Relaxed crystal structures

CuReO3F2 (P21/m), relaxed in r2SCAN:
{"group": "P2_1/m", "cell": {"a": 3.784, "b": 9.726, "c": 5.293, "beta": 111.16}, "sites": [["Cu", "2a", 0, 0, 0], ["Re", "2e", 0.3112, 0.25, 0.5211], ["O", "2e", 0.8012, 0.25, 0.5692], ["O", "4f", 0.1562, 0.1126, 0.2982], ["F", "4f", 0.4252, 0.1204, 0.8301]]}

SrCuTeF (P4/nmm), relaxed in r2SCAN:
{"group": "P4/nmm", "origin": 2, "cell": {"a": 4.239, "c": 9.206}, "sites": [["F", "2a", 0.75, 0.25, 0], ["Cu", "2b", 0.75, 0.25, 0.5], ["Sr", "2c", 0.25, 0.25, 0.1458], ["Te", "2c", 0.25, 0.25, 0.6738]]}

Sr2CuAsF2 (P63/mmc), relaxed in r2SCAN:
{"group": "P6_3/mmc", "cell": {"a": 4.18, "c": 15.406}, "sites": [["Sr", "4f", "1/3", "2/3", 0.1095], ["F", "4f", "1/3", "2/3", 0.9477], ["As", "2b", 0, 0, 0.25], ["Cu", "2d", "1/3", "2/3", 0.75]]}

Sr3Cu2As2F2 (R-3m), relaxed in r2SCAN:
{"group": "R-3m", "cell": {"a": 4.208, "c": 35.926}, "sites": [["Sr", "3a", 0, 0, 0], ["Sr", "6c", 0, 0, 0.12], ["F", "6c", 0, 0, 0.1891], ["Cu", "6c", 0, 0, 0.2742], ["As", "6c", 0, 0, 0.3934]]}

Ba2CuAsF2 (P63/mmc), relaxed in r2SCAN:
{"group": "P6_3/mmc", "cell": {"a": 4.338, "c": 16.551}, "sites": [["Ba", "4f", "1/3", "2/3", 0.1106], ["F", "4f", "1/3", "2/3", 0.9475], ["As", "2b", 0, 0, 0.25], ["Cu", "2d", "1/3", "2/3", 0.75]]}

Ba2CuSbF2 (P63/mmc), relaxed in r2SCAN:
{"group": "P6_3/mmc", "cell": {"a": 4.504, "c": 16.831}, "sites": [["Ba", "4f", "1/3", "2/3", 0.1058], ["F", "4f", "1/3", "2/3", 0.9481], ["Sb", "2b", 0, 0, 0.25], ["Cu", "2d", "1/3", "2/3", 0.75]]}

Ra2CuAsF2 (P63/mmc), relaxed in PBEsol:
{"group": "P6_3/mmc", "cell": {"a": 4.377, "c": 16.95}, "sites": [["Ra", "4f", "1/3", "2/3", 0.1114], ["F", "4f", "1/3", "2/3", 0.9477], ["As", "2b", 0, 0, 0.25], ["Cu", "2d", "1/3", "2/3", 0.75]]}

Ra2CuSbF2 (P63/mmc), relaxed in PBEsol:
{"group": "P6_3/mmc", "cell": {"a": 4.532, "c": 17.209}, "sites": [["Ra", "4f", "1/3", "2/3", 0.1067], ["F", "4f", "1/3", "2/3", 0.9477], ["Sb", "2b", 0, 0, 0.25], ["Cu", "2d", "1/3", "2/3", 0.75]]}

Ra2CuAsF2 (R3m), relaxed in PBEsol:
{"group": "R3m", "cell": {"a": 4.341, "c": 25.817}, "sites": [["Ra", "3a", 0, 0, 0.0916], ["Ra", "3a", 0, 0, 0.9063], ["F", "3a", 0, 0, 0.1979], ["F", "3a", 0, 0, 0.7979], ["As", "3a", 0, 0, 0.3333], ["Cu", "3a", 0, 0, 0.6645]]}

Ra5Cu2As2F6 (R-3m), relaxed in PBEsol:
{"group": "R-3m", "cell": {"a": 4.393, "c": 61.866}, "sites": [["Ra", "6c", 0, 0, 0.3029], ["Ra", "6c", 0, 0, 0.2271], ["Ra", "3b", 0, 0, 0.5], ["F", "6c", 0, 0, 0.3477], ["F", "6c", 0, 0, 0.4554], ["F", "6c", 0, 0, 0.1823], ["As", "6c", 0, 0, 0.0683], ["Cu", "6c", 0, 0, 0.4016]]}

RaCuTeF (P4/nmm), relaxed in PBEsol:
{"group": "P4/nmm", "origin": 2, "cell": {"a": 4.441, "c": 9.482}, "sites": [["F", "2a", 0.75, 0.25, 0], ["Cu", "2b", 0.75, 0.25, 0.5], ["Ra", "2c", 0.25, 0.25, 0.1629], ["Te", "2c", 0.25, 0.25, 0.6529]]}

Ba2CuAsF2 (R3m), relaxed in r2SCAN:
{"group": "R3m", "cell": {"a": 4.302, "c": 25.259}, "sites": [["Ba", "3a", 0, 0, 0.092], ["Ba", "3a", 0, 0, 0.9057], ["F", "3a", 0, 0, 0.1975], ["F", "3a", 0, 0, 0.7976], ["As", "3a", 0, 0, 0.3337], ["Cu", "3a", 0, 0, 0.6641]]}
